Relaxed structures from a DFT study of the reaction Si-O + H2O → Si-OH + H-O of one molecule with one Si-O bond in amorphous HfSiO4

They can include metastable forms, forms that only their symmetry keeps from distorting, and reference structures, such as a clean host or a free molecule. Many lattices were held, and may come from another functional. Learned potentials proposed many of the starting structures, and made any amorphous part.

A cell of the film after the gas was taken out (18 Hf, 72 O and 18 Si atoms), relaxed in r2SCAN+rVV10:
108
Lattice="11.572 0.3556 0.354 0.3579 11.0321 -0.2844 0.3497 -0.2862 11.2527" pbc="T T T"
Hf 3.552 0.847 0.196
O 5.476 1.273 0.2
O 8.353 11.113 0.164
Si 7.151 7.06 0.279
O 10.597 9.448 0.341
O 5.75 7.877 0.502
Si 7.037 1.401 0.645
O 4.255 10.106 0.662
O 11.429 3.911 0.878
O 2.779 4.358 1.02
Si 9.637 10.64 1.038
Si 11.061 5.397 1.526
O 10.383 0.793 1.553
Hf 0.334 1.589 1.671
O 2.496 1.796 1.7
O 1.513 9.186 1.673
O 0.785 5.822 1.797
O 7.703 6.802 1.788
O 7.072 1.813 2.22
Si 2.22 5.26 2.237
O 7.616 4.289 2.3
O 9.005 10.13 2.43
O 9.906 5.516 2.612
O 5.097 3.566 2.658
Si 8.298 5.663 2.751
O 3.283 6.313 2.865
Si 6.655 3.19 2.981
Si 1.021 9.745 3.107
Hf 3.51 2.575 3.175
O 0.765 0.357 3.386
O 11.373 3.211 3.407
O 4.546 0.936 3.5
O 2.102 4.226 3.497
O 11.135 9.482 3.701
Si 9.613 9.983 3.925
O 8.084 5.89 4.338
Si 3.298 6.289 4.509
O 6.851 3.204 4.582
O 8.86 8.739 4.643
O 1.772 9.498 4.55
Hf 0.504 3.461 4.761
O 2.355 2.26 4.9
Si 4.73 0.498 5.036
O 1.804 6.698 5.035
O 9.226 0.314 5.059
O 4.137 7.601 5.066
O 6.404 10.645 5.111
O 3.766 10.794 5.254
O 4.111 5.149 5.394
Hf 1.49 0.469 5.744
O 10.875 5.327 5.76
O 4.862 1.97 5.855
O 11.448 2.218 6.125
Hf 8.797 5.376 6.052
O 6.844 7.808 6.144
Si 8.369 8.363 6.131
Hf 2.62 8.579 6.195
O 8.814 3.403 6.44
Hf 6.596 3.072 6.546
O 1.574 4.329 6.503
Hf 3.283 3.213 6.605
Hf 0.559 6.109 6.649
Hf 5.303 6.755 6.593
Si 7.122 10.834 6.56
Hf 9.599 1.42 6.702
O 7.43 1.264 6.817
O 9.294 7.2 6.791
O 0.65 8.201 6.865
O 8.292 9.785 6.923
O 6.848 5.241 6.99
O 11.271 10.973 7.018
O 2.159 10.319 7.111
O 2.345 1.689 7.405
O 4.388 8.722 7.37
O 2.572 6.735 7.49
O 4.861 3.729 7.683
O 6.002 10.829 7.713
Si 11.523 9.788 8.104
Si 5.011 9.792 8.431
O 5.001 6.484 8.545
O 9.263 1.534 8.675
O 7.174 3.188 8.715
O 11.278 6.031 8.786
O 10.326 8.974 8.81
Hf 1.691 0.632 9.075
Hf 6.05 4.837 9.13
O 0.801 9.992 9.086
O 3.931 10.74 9.227
O 0.435 2.114 9.26
Hf 2.977 6.42 9.379
Si 8.544 2.69 9.511
O 5.769 9.011 9.628
O 9.526 3.971 9.651
O 1.937 4.621 9.873
Hf 11.411 4.277 10.026
O 1.207 7.38 9.958
O 4.324 4.744 10.184
Hf 10.562 7.579 10.178
O 3.164 2.226 10.28
O 7.096 5.474 10.646
O 3.56 7.931 10.623
Si 3.112 3.776 10.668
O 8.677 7.521 10.714
O 8.069 2.268 10.995
Si 5.054 8.559 11.033
Hf 1.475 9.095 10.992
O 1.702 0.081 11.236
O 10.959 5.864 11.413

A cell of the film with the gas or its products, at a minimum along the reaction's path (2 H, 18 Hf, 73 O and 18 Si atoms), relaxed in r2SCAN+rVV10:
111
Lattice="11.5174 -0.1137 0.3405 -0.1137 11.4599 0.1998 0.3405 0.1998 11.2879" pbc="T T T"
O 4.421 0.142 0.983
O 0.713 8.423 1.031
Hf 1.208 1.544 1.323
O 8.575 2.192 1.318
O 9.654 9.01 1.293
O 8.259 11.227 1.261
O 0.956 3.512 1.42
O 11.126 0.355 1.525
Si 8.469 3.856 1.538
Si 10.734 7.775 1.496
O 9.985 4.241 1.921
O 7.374 7.028 2.03
O 3.446 9.279 2.094
O 2.412 6.255 2.174
Hf 7.772 9.212 2.225
O 5.923 9.907 2.405
Si 4.43 10.516 2.355
Hf 1.954 8.155 2.517
Hf 9.611 0.617 2.711
Si 11.269 3.72 2.777
O 7.463 4.039 2.784
O 2.161 0.982 2.906
O 10.505 7.085 2.933
O 4.904 5.708 3.026
H 5.495 8.683 3.194
Si 3.348 5.731 3.378
O 10.964 2.251 3.476
O 8.175 10.728 3.729
Hf 6.687 6.286 3.784
O 1.013 9.324 3.81
O 4.15 11.145 3.842
O 11.399 4.852 3.916
O 5.391 8.005 3.916
O 7.959 8.213 4.128
Si 3.025 0.62 4.205
O 2.79 4.476 4.197
Si 10.318 6.057 4.198
O 8.7 1.673 4.269
O 8.769 5.559 4.339
O 2.97 7.109 4.408
H 4.935 8.465 4.648
O 10.852 11.314 4.679
Hf 7.877 3.589 4.793
Si 0.485 10.354 4.897
O 3.658 1.857 4.988
O 6.261 4.722 4.973
Hf 7.322 0.236 5.083
O 6.546 2.09 5.386
O 1.825 11.257 5.427
O 10.828 6.755 5.54
Hf 10.572 1.569 5.663
Si 7.656 8.314 5.719
O 0.879 2.306 5.84
O 9.777 3.505 5.823
Hf 2.511 3.567 5.92
O 3.999 9.022 5.861
O 6.761 6.988 5.972
Si 3.182 7.577 5.953
O 6.594 9.583 6.037
O 8.725 0.19 6.384
O 5.243 11.462 6.405
O 11.379 9.407 6.495
O 4.5 3.929 6.63
O 1.769 7.66 6.725
O 8.87 8.582 6.709
Si 5.09 9.889 6.729
Hf 5.006 1.982 6.779
O 7.767 4.328 6.921
Hf 5.874 5.362 6.913
O 4.077 6.593 6.893
O 1.815 4.919 7.096
O 11.089 0.311 7.226
Si 9.331 4.134 7.297
Hf 11.27 7.43 7.316
O 3.077 1.986 7.426
Hf 1.489 0.84 7.508
Hf 9.686 10.226 7.66
O 9.932 5.504 7.933
O 6.298 2.358 8.25
O 9.786 2.84 8.19
O 4.782 9.653 8.274
O 2.272 10.643 8.367
Hf 2.42 6.264 8.462
O 0.438 6.548 8.795
O 10.538 8.646 8.805
O 0.586 1.931 8.882
O 6.022 5.471 8.876
Si 3.315 9.62 9.103
O 2.89 8.091 9.173
O 8.812 10.432 9.403
Si 10.683 2.485 9.535
O 3.495 5.172 9.688
O 4.833 1.023 9.755
Si 5.976 2.17 9.812
O 8.613 7.058 9.902
Hf 10.281 5.756 10.02
Si 5.042 5.049 10.115
O 10.786 3.887 10.333
O 9.812 1.403 10.361
O 5.423 3.511 10.529
Hf 9.347 8.908 10.491
O 3.615 10.221 10.582
O 7.205 1.605 10.704
Si 3.933 0.286 10.867
O 2.566 1.092 11.083
O 5.475 6.071 11.3
Si 8.597 1.262 11.389
Hf 7.289 6.75 11.43
O 8.434 4.98 11.534
O 10.654 7.103 11.488
O 7.591 8.827 11.487

A cell of the film with the gas or its products, at a minimum along the reaction's path (2 H, 18 Hf, 73 O and 18 Si atoms), relaxed in r2SCAN+rVV10:
111
Lattice="11.5174 -0.1137 0.3405 -0.1137 11.4599 0.1998 0.3405 0.1998 11.2879" pbc="T T T"
O 4.396 0.013 1.037
O 0.717 8.456 1.018
Hf 1.211 1.56 1.323
O 8.586 2.215 1.325
O 9.65 9.021 1.292
O 8.258 11.247 1.278
O 0.95 3.53 1.408
O 11.14 0.358 1.518
Si 8.472 3.879 1.534
Si 10.739 7.794 1.487
O 9.984 4.272 1.927
O 7.411 7.016 2.019
O 2.355 6.243 2.184
O 3.599 9.087 2.196
Hf 7.765 9.218 2.237
Si 4.451 10.439 2.446
Hf 1.929 8.15 2.519
O 5.993 10.017 2.627
Hf 9.631 0.619 2.713
Si 11.27 3.735 2.773
O 7.456 4.075 2.776
O 2.128 1.019 2.93
O 10.541 7.11 2.938
O 4.873 5.808 3.032
H 4.674 7.933 3.327
Si 3.312 5.733 3.382
O 10.965 2.267 3.471
Hf 6.727 6.275 3.775
O 1.038 9.376 3.798
O 8.274 10.696 3.757
O 11.411 4.863 3.917
H 5.72 8.886 3.922
O 4.05 11.095 3.88
O 5.381 7.971 3.999
O 7.902 8.2 4.134
Si 2.987 0.63 4.223
O 2.798 4.468 4.197
Si 10.332 6.068 4.195
O 8.7 1.675 4.259
O 8.783 5.566 4.328
O 2.944 7.133 4.384
O 10.86 11.338 4.686
Hf 7.875 3.583 4.791
Si 0.483 10.375 4.905
O 3.659 1.86 4.983
O 6.254 4.721 4.955
Hf 7.337 0.222 5.064
O 6.553 2.083 5.365
O 10.823 6.769 5.541
O 1.795 11.292 5.463
Hf 10.574 1.583 5.67
Si 7.653 8.307 5.741
O 0.876 2.318 5.846
O 9.774 3.515 5.819
Hf 2.518 3.561 5.926
Si 3.202 7.627 5.925
O 3.889 9.105 5.916
O 6.825 6.951 6
O 6.563 9.557 6.007
O 8.714 0.195 6.389
O 5.267 11.465 6.376
O 11.379 9.416 6.493
O 4.504 3.922 6.627
O 1.768 7.631 6.694
O 8.874 8.616 6.701
Si 5.061 9.894 6.707
Hf 5.016 1.973 6.759
O 4.091 6.609 6.845
O 7.752 4.3 6.913
Hf 5.864 5.366 6.903
O 1.811 4.902 7.1
O 11.083 0.324 7.235
Si 9.32 4.132 7.297
Hf 11.281 7.448 7.313
O 3.087 1.974 7.423
Hf 1.492 0.84 7.514
Hf 9.684 10.244 7.67
O 9.906 5.507 7.937
O 9.79 2.839 8.184
O 6.276 2.312 8.26
O 4.805 9.696 8.276
Hf 2.423 6.271 8.428
O 2.274 10.654 8.384
O 0.438 6.558 8.78
O 10.531 8.66 8.813
O 0.589 1.938 8.889
O 6.027 5.466 8.866
O 2.909 8.093 9.128
Si 3.332 9.624 9.089
O 8.798 10.445 9.409
Si 10.685 2.494 9.535
O 3.499 5.189 9.664
O 4.857 0.975 9.823
Si 5.965 2.151 9.827
O 8.605 7.083 9.912
Hf 10.28 5.771 10.012
Si 5.041 5.044 10.101
O 10.785 3.903 10.324
O 9.813 1.417 10.368
O 5.396 3.502 10.513
Hf 9.334 8.927 10.497
O 3.6 10.176 10.597
O 7.21 1.634 10.726
Si 3.938 0.23 10.907
O 2.591 1.069 11.118
O 5.479 6.055 11.297
Si 8.601 1.283 11.403
Hf 7.284 6.759 11.429
O 8.438 4.994 11.524
O 10.661 7.115 11.486
O 7.569 8.853 11.514

A cell of the film after the reaction (2 H, 18 Hf, 73 O and 18 Si atoms), relaxed in r2SCAN+rVV10:
111
Lattice="11.5174 -0.1137 0.3405 -0.1137 11.4599 0.1998 0.3405 0.1998 11.2879" pbc="T T T"
O 0.623 8.471 0.906
O 9.565 9.034 1.22
O 8.164 11.274 1.246
O 4.442 11.4 1.202
Hf 1.172 1.547 1.277
O 8.541 2.249 1.28
O 0.918 3.524 1.334
Si 8.447 3.915 1.442
Si 10.649 7.806 1.398
O 11.091 0.346 1.479
O 9.953 4.299 1.869
O 7.528 7.014 1.857
O 3.332 9.237 2.085
O 2.35 6.304 2.16
Hf 7.675 9.189 2.217
Hf 1.794 8.185 2.442
Si 4.418 10.354 2.434
Hf 9.574 0.595 2.665
Si 11.244 3.744 2.698
O 7.416 4.157 2.677
O 5.835 9.634 2.656
O 2.114 1.018 2.868
O 4.931 6.121 2.903
O 10.531 7.111 2.866
Si 3.387 5.909 3.324
O 10.931 2.28 3.403
Hf 6.814 6.197 3.539
O 8.163 10.68 3.707
O 0.93 9.36 3.778
O 4.088 11.131 3.833
O 11.421 4.866 3.852
Si 2.997 0.65 4.149
Si 10.338 6.07 4.135
O 7.83 8.079 4.095
O 8.668 1.68 4.181
O 2.987 4.609 4.155
O 8.807 5.529 4.27
O 3.036 7.256 4.347
O 10.813 11.348 4.632
Hf 7.854 3.57 4.752
H 5.252 7.896 4.792
O 3.636 1.906 4.896
O 6.289 4.798 4.876
Si 0.461 10.419 4.861
Hf 7.303 0.223 5.045
O 6.489 2.088 5.219
O 5.891 7.291 5.206
O 1.793 11.321 5.385
O 10.793 6.779 5.493
Hf 10.571 1.626 5.584
O 0.872 2.381 5.747
Si 7.555 8.267 5.725
O 9.723 3.511 5.805
Hf 2.518 3.63 5.817
O 3.913 9.139 5.846
Si 3.146 7.701 5.906
O 6.539 9.568 6.079
O 8.69 0.338 6.356
O 8.913 8.891 6.374
O 5.241 11.503 6.364
O 4.498 3.992 6.537
O 11.414 9.512 6.508
O 1.709 7.713 6.624
Hf 4.999 2.044 6.662
Hf 5.751 5.54 6.726
Si 5.033 9.941 6.71
O 7.631 4.197 6.825
O 7.458 6.951 6.796
O 3.967 6.68 6.892
O 1.792 4.951 7.002
O 11.072 0.4 7.164
Hf 11.247 7.559 7.227
O 3.069 2.051 7.336
Si 9.183 4.081 7.277
H 8.196 6.765 7.41
Hf 1.476 0.913 7.455
Hf 9.642 10.33 7.579
O 9.67 5.503 7.903
O 6.246 2.244 8.176
O 9.702 2.837 8.191
O 4.717 9.701 8.256
Hf 2.337 6.302 8.382
O 2.227 10.727 8.363
O 0.32 6.577 8.638
O 5.906 5.471 8.696
O 10.396 8.685 8.718
O 0.563 1.986 8.842
O 2.762 8.143 9.086
Si 3.247 9.659 9.073
O 8.722 10.505 9.324
Si 10.648 2.517 9.509
O 3.41 5.212 9.605
Si 5.934 2.136 9.743
O 4.865 0.934 9.804
O 8.508 7.13 9.793
Hf 10.187 5.789 9.929
Si 4.973 5.04 9.962
O 10.758 3.943 10.268
O 9.819 1.426 10.373
O 5.327 3.499 10.368
Hf 9.229 8.991 10.421
O 7.207 1.706 10.648
O 3.563 10.167 10.581
Si 3.997 0.191 10.93
O 2.661 1.047 11.174
O 5.448 6.029 11.166
Hf 7.223 6.798 11.306
Si 8.563 1.312 11.362
O 8.414 5.017 11.418
O 10.566 7.13 11.396
O 7.47 8.883 11.431

A cell of the film with the gas or its products, at a minimum along the reaction's path (2 H, 18 Hf, 73 O and 18 Si atoms), relaxed in r2SCAN+rVV10:
111
Lattice="11.5174 -0.1137 0.3405 -0.1137 11.4599 0.1998 0.3405 0.1998 11.2879" pbc="T T T"
O 0.656 8.456 0.883
O 9.587 9.049 1.181
O 8.163 11.309 1.193
O 4.403 11.422 1.219
Hf 1.164 1.568 1.256
O 8.594 2.283 1.254
O 0.946 3.549 1.281
O 11.087 0.373 1.401
Si 8.483 3.948 1.441
Si 10.673 7.827 1.383
O 9.989 4.347 1.845
O 7.476 7.026 1.888
O 3.385 9.125 1.938
O 2.453 6.271 2.115
Hf 7.666 9.237 2.138
H 5.9 0.947 2.164
Hf 1.828 8.138 2.417
Si 4.362 10.29 2.401
Hf 9.598 0.635 2.615
O 5.847 9.737 2.614
Si 11.279 3.767 2.656
O 7.475 4.198 2.691
O 2.072 1.073 2.878
O 10.55 7.14 2.853
O 6.154 1.261 3.053
O 4.96 6.295 3.15
O 10.963 2.295 3.34
H 5.415 1.808 3.391
Si 3.399 5.932 3.371
O 8.227 10.703 3.627
Hf 6.87 6.258 3.662
O 0.987 9.417 3.691
O 11.465 4.88 3.815
O 3.886 10.978 3.793
O 7.788 8.2 4.01
Si 2.936 0.617 4.143
O 3.031 4.588 4.149
Si 10.396 6.09 4.116
O 8.708 1.729 4.155
O 8.854 5.587 4.299
O 2.863 7.248 4.331
O 10.826 11.367 4.564
Hf 7.895 3.6 4.744
O 3.696 1.858 4.828
O 6.266 4.729 4.84
Si 0.432 10.398 4.804
Hf 7.25 0.287 4.867
O 6.615 2.162 5.444
O 10.912 6.796 5.444
O 1.735 11.317 5.402
Hf 10.554 1.597 5.554
Si 7.564 8.359 5.618
O 0.866 2.356 5.721
O 9.772 3.53 5.774
Hf 2.525 3.603 5.803
O 6.67 7.026 5.817
O 3.939 9.105 5.791
Si 3.162 7.684 5.868
O 6.55 9.64 5.907
O 5.331 0.064 6.02
O 8.686 0.205 6.198
O 11.307 9.451 6.386
O 4.499 3.932 6.537
O 8.814 8.598 6.566
Si 5.05 9.957 6.586
Hf 5.012 1.996 6.724
O 1.742 7.723 6.654
O 7.75 4.401 6.827
Hf 5.823 5.402 6.782
O 4.039 6.629 6.758
O 1.823 4.938 6.986
O 11.034 0.363 7.137
Si 9.308 4.19 7.229
Hf 11.249 7.491 7.24
O 3.051 2.004 7.285
Hf 1.451 0.869 7.409
Hf 9.597 10.284 7.519
O 9.916 5.57 7.837
O 6.24 2.377 8.226
O 9.722 2.92 8.164
O 4.786 9.791 8.156
Hf 2.393 6.32 8.346
O 2.253 10.707 8.319
O 0.416 6.607 8.705
O 10.475 8.712 8.706
O 0.556 1.974 8.789
O 5.95 5.507 8.756
O 2.933 8.14 9.027
Si 3.334 9.679 9.002
O 8.716 10.478 9.267
Si 10.663 2.542 9.468
O 3.441 5.243 9.606
O 4.866 1.021 9.816
Si 5.931 2.228 9.791
O 8.57 7.12 9.795
Hf 10.251 5.801 9.931
Si 4.988 5.106 10.018
O 9.791 1.453 10.295
O 10.797 3.944 10.265
Hf 9.275 8.982 10.377
O 5.333 3.57 10.461
O 3.647 10.203 10.508
O 7.189 1.765 10.695
Si 3.998 0.219 10.905
O 2.646 1.036 11.157
O 5.455 6.1 11.218
Si 8.582 1.358 11.333
Hf 7.262 6.806 11.318
O 8.432 5.025 11.411
O 10.593 7.122 11.404
O 7.505 8.887 11.394

A cell of the film after the reaction (2 H, 18 Hf, 73 O and 18 Si atoms), relaxed in r2SCAN+rVV10:
111
Lattice="11.5174 -0.1137 0.3405 -0.1137 11.4599 0.1998 0.3405 0.1998 11.2879" pbc="T T T"
H 5.241 2.182 0.516
O 7.848 2.496 0.834
O 0.738 8.378 1.126
Hf 1.322 1.478 1.246
O 4.486 11.335 1.206
O 8.471 -0.038 1.26
O 0.822 3.38 1.389
Si 8.276 3.959 1.371
O 9.684 9.065 1.355
O 11.262 0.3 1.52
Si 10.733 7.791 1.486
O 9.796 3.86 1.905
O 7.192 7.151 1.979
O 2.494 6.245 2.164
O 3.846 9.037 2.203
Hf 7.771 9.193 2.3
Hf 2.129 8.176 2.493
Si 4.611 10.406 2.54
O 7.339 4.274 2.669
Hf 9.809 0.391 2.837
Si 11.134 3.547 2.754
O 10.343 6.983 2.835
O 2.102 1.087 2.968
O 6.161 10.247 2.99
O 4.91 6.154 3.29
Si 3.349 5.826 3.465
O 10.872 2.168 3.628
Hf 6.832 6.152 3.721
O 8.372 1.564 3.777
O 11.348 4.764 3.784
O 1.162 9.378 3.762
O 8.56 10.416 3.851
O 3.984 11.094 3.855
Si 10.319 5.981 4.135
O 7.747 8.069 4.136
Si 2.97 0.625 4.235
O 2.902 4.513 4.244
O 8.798 5.434 4.368
O 2.844 7.176 4.39
Hf 7.816 3.436 4.691
O 10.973 11.298 4.719
Hf 7.299 0.089 4.844
O 6.242 4.587 4.895
Si 0.576 10.313 4.906
O 3.68 1.839 4.986
O 6.598 1.951 5.401
O 10.879 6.683 5.449
O 1.841 11.253 5.5
Hf 10.666 1.531 5.734
O 9.649 3.328 5.839
Si 7.607 8.194 5.756
O 0.919 2.271 5.913
Hf 2.582 3.513 5.931
Si 3.151 7.574 5.943
O 3.974 8.975 5.855
O 6.712 6.865 5.95
O 6.613 9.474 6.115
O 8.764 0.166 6.151
O 5.253 11.364 6.291
O 11.378 9.363 6.432
O 4.523 3.795 6.625
O 8.914 8.435 6.644
O 1.699 7.573 6.674
Si 5.071 9.811 6.703
Hf 5.04 1.844 6.769
O 3.994 6.488 6.815
O 7.648 4.165 6.912
Hf 5.83 5.264 6.872
O 1.8 4.741 7.177
Hf 11.176 7.432 7.242
O 11.1 0.255 7.291
Si 9.209 4.019 7.315
O 3.122 1.876 7.438
Hf 1.486 0.829 7.624
Hf 9.641 10.212 7.569
O 9.738 5.44 7.915
O 9.755 2.782 8.249
O 6.228 2.225 8.325
O 4.727 9.651 8.256
Hf 2.274 6.236 8.402
O 2.237 10.648 8.5
O 0.3 6.54 8.668
O 10.513 8.691 8.75
O 5.889 5.487 8.825
O 0.607 2.008 8.946
O 2.782 8.06 9.032
Si 3.288 9.551 9.114
O 8.85 10.506 9.318
Si 10.696 2.558 9.606
O 4.929 0.528 9.682
Si 6.087 1.643 9.796
O 3.435 5.468 9.827
O 8.533 7.288 9.877
Hf 10.122 5.847 9.986
Si 4.944 5.926 10.078
O 10.752 4.016 10.297
O 7.386 0.926 10.405
O 5.381 7.438 10.488
Hf 9.393 9.039 10.488
O 9.943 1.507 10.574
O 3.531 9.951 10.683
O 5.583 2.763 10.911
O 2.794 0.969 11.119
Si 3.931 11.446 11.119
H 5.87 4.289 11.315
Hf 7.14 7.03 11.324
Si 8.583 1.287 11.402
O 5.726 5.265 11.42
O 10.689 7.25 11.377
O 8.521 5.302 11.494
O 7.652 9.08 11.555
